Relaxed structures from a DFT study of the aqueous equilibrium [GeCl3(OH)] + H2O ⇌ [GeCl3(OH)2]⁻ + H⁺

They can include metastable forms and fragments. Learned potentials proposed many of the starting structures.

A dissolved species (3 Cl, 1 Ge, 1 H and 1 O atoms, singlet), relaxed in B3LYP-D4 in a continuum of water:
6
pbc="F F F"
Ge 0.055 -0.257 -0.167
Cl -0.614 0.415 -2.099
Cl 2.206 -0.232 -0.158
Cl -0.631 -2.259 0.166
O -0.626 0.694 1.15
H -0.39 1.639 1.108

A dissolved species with 12 outer waters (3 Cl, 1 Ge, 25 H and 13 O atoms, singlet), relaxed in B3LYP-D4 in a continuum of water:
42
pbc="F F F"
Ge 0.029 1.014 4.395
Cl 1.568 0.452 5.783
Cl -0.214 3.154 4.433
Cl -1.829 0.127 5.033
O 0.515 0.434 2.821
H -0.08 0.766 2.041
O 1.295 -1.387 -1.632
H 1.802 -1.716 -0.848
H 1.607 -0.465 -1.819
O 1.906 1.164 -2.387
H 1.52 1.78 -1.721
H 1.258 1.134 -3.127
O -0.074 -2.269 1.955
H -0.578 -1.984 1.16
H 0.109 -1.43 2.42
O 2.451 -2.255 0.696
H 1.593 -2.383 1.161
H 2.799 -1.421 1.089
O -2.722 -1.938 -2.537
H -1.905 -1.967 -3.09
H -3.258 -1.227 -2.919
O 0.864 2.823 -0.427
H 0.167 2.288 0.023
H 0.397 3.586 -0.798
O -0.922 1.192 0.859
H -1.782 1.544 1.2
H -1.117 0.357 0.353
O -1.136 -1.171 -0.388
H -0.274 -1.226 -0.875
H -1.816 -1.413 -1.059
O 0.084 0.765 -4.48
H -0.095 -0.19 -4.314
H -0.766 1.207 -4.333
O 3.123 0.206 1.838
H 2.246 0.351 2.256
H 3.748 0.165 2.578
O -0.262 -1.911 -3.795
H 0.048 -2.602 -4.4
H 0.371 -1.903 -3.036
O -3.184 2.251 1.953
H -3.902 2.437 1.327
H -3.582 1.66 2.612

A dissolved species (3 Cl, 1 Ge, 2 H and 2 O atoms, charge -1, singlet), relaxed in B3LYP-D4 in a continuum of water:
8
pbc="F F F"
Ge 0.04 -0.313 0.131
Cl 1.904 -0.932 1.14
Cl 0.985 1.903 -0.284
Cl -0.989 -2.33 0.439
O -1.216 0.495 1.137
O -0.045 -0.528 -1.654
H -1.02 1.448 1.17
H 0.34 0.258 -2.079

A dissolved species (3 Cl, 1 Ge, 2 H and 2 O atoms, charge -1, singlet), relaxed in B3LYP-D4 in a continuum of water:
8
pbc="F F F"
Ge -0.112 0.058 0.147
Cl -1.396 0.722 1.823
Cl 1.349 -1.061 1.61
Cl -1.484 1.133 -1.43
O 1.268 1.119 -0.324
O -0.52 -1.505 -0.653
H 0.956 1.759 -0.987
H -0.062 -2.225 -0.186

A dissolved species (3 Cl, 1 Ge, 4 H and 3 O atoms, charge -1, singlet), relaxed in B3LYP-D4 in a continuum of water:
11
pbc="F F F"
Ge -0.017 0.009 -0.689
Cl 2.327 -0.215 -0.176
Cl 0.331 0.009 -2.927
Cl -2.294 0.223 -0.808
O -0.2 -1.784 -0.388
O 0.132 1.795 -0.335
O -0.327 0.001 1.727
H -0.949 -0.702 1.975
H -0.757 0.826 2.003
H 0.684 -2.149 -0.216
H 1.069 1.988 -0.165

A dissolved species (3 Cl, 1 Ge, 4 H and 3 O atoms, charge -1, singlet), relaxed in B3LYP-D4 in a continuum of water:
11
pbc="F F F"
Ge 0.027 -0.045 -0.67
Cl 2.296 -0.103 -0.063
Cl 0.42 -0.049 -2.903
Cl -2.298 0.02 -0.858
O -0.031 -1.849 -0.366
O -0.006 1.762 -0.37
O -0.378 -0.047 1.716
H -0.349 0.876 2.019
H 0.366 -0.478 2.168
H -0.952 -2.138 -0.473
H 0.905 2.051 -0.2

A dissolved species (3 Cl, 1 Ge, 4 H and 3 O atoms, charge -1, singlet), relaxed in B3LYP-D4 in a continuum of water:
11
pbc="F F F"
Ge 0.467 -0.372 -0.264
Cl 2.533 0.539 0.21
Cl 0.477 0.738 -2.343
Cl 1.295 -2.326 -1.124
O 0.356 -0.901 1.499
O -1.33 -0.739 -0.509
O -0.286 1.646 0.502
H -0.175 1.652 1.468
H -0.513 -1.313 1.631
H -1.249 1.657 0.365
H -1.575 -0.581 -1.433

A dissolved species with 12 outer waters (3 Cl, 1 Ge, 26 H and 14 O atoms, charge -1, singlet), relaxed in B3LYP-D4 in a continuum of water:
44
pbc="F F F"
Ge 1.616 -0.076 0.934
Cl 3.191 -1.027 2.159
Cl 2.84 1.937 0.908
Cl 0.343 -2.054 1.038
O 0.214 0.744 1.713
O 1.682 -0.239 -0.853
H 0.308 1.732 1.799
H 2.003 0.581 -1.326
O -2.145 0.606 0.3
H -1.356 0.546 0.889
H -2.869 0.169 0.773
O -0.718 0.261 4.249
H -0.378 0.306 3.324
H -1.504 -0.304 4.201
O -0.865 -0.222 -2.017
H 0.034 -0.327 -1.627
H -1.435 -0.037 -1.235
O -0.02 -6.608 -1.199
H -0.956 -6.66 -0.957
H 0.148 -5.646 -1.342
O 2.285 1.916 -2.361
H 2.726 2.548 -1.772
H 1.349 2.241 -2.43
O 0.546 -3.94 -1.625
H -0.127 -3.518 -2.219
H 0.478 -3.434 -0.793
O -1.19 2.964 4.498
H -2.144 3.139 4.48
H -1.109 1.977 4.476
O -0.371 2.506 -2.546
H -0.742 2.893 -1.718
H -0.616 1.555 -2.482
O 0.009 3.412 2.1
H -0.426 3.367 2.99
H 0.837 3.9 2.222
O -1.613 3.328 -0.183
H -1.969 2.427 -0.023
H -1.017 3.473 0.584
O -1.26 -2.638 -3.211
H -1.202 -1.744 -2.785
H -2.17 -2.934 -3.056
O 2.896 -2.425 -2.134
H 2.545 -1.633 -1.675
H 2.153 -3.06 -2.064
